Crystal record: Pd4SnN4 (P-43m)

Pd4SnN4 was modelled from Cu4SnN4 (P-43m; itself a randomly generated crystal) by replacing Cu by Pd.

Method
PBEsol: plane-wave DFT (GPAW), gave the structure
PET-OMat-S: machine-learned potential, relaxed for itself

Computing times, on virtual CPUs of a shared server
Method | k-points | One run
PBEsol (GPAW) | 7×7×7 | 2.2 min on 8 CPUs
r2SCAN (VASP) | 7×7×7 | not given
PET-OMat-S | n/a | under 1 s on 1 CPU
One run is the wall time to compute the 9-atom cell from scratch, at fixed geometry with those k-points, plus any analysis of its bands, orbitals and charges, which differs between methods.

A machine-learned potential finds that this structure, once disturbed, distorts and gains at least 281 meV per atom. The density of states is a broadened average over interpolated bands, and can be 20% or more from the value at the Fermi level itself.

Structure
{"space_group": "P-43m (No. 215)", "abc_angstrom": [5.019, 5.019, 5.019], "angles": [90, 90, 90], "sites": [["N", "4e", 0.2568, 0.2568, 0.2568], ["Pd", "3d", 0, 0, 0.5], ["Pd", "1a", 0, 0, 0], ["Sn", "1b", 0.5, 0.5, 0.5]]}

Stability
At 0 K, PET-OMat-S finds it unstable, with imaginary vibration at the zone centre (down to 107i cm⁻¹). In PBEsol it is unstable against its elements.

Properties
Method | Formation energy (eV/atom) | Volume per atom (Å³) | Density of states at E_F (states/eV per atom)
PBEsol | 1.017 | 14.05 | 0.93
PET-OMat-S | 0.972 | 14.63 | n/a

It has no band gap in PBEsol, and the states at the Fermi level are mainly Pd d and N p.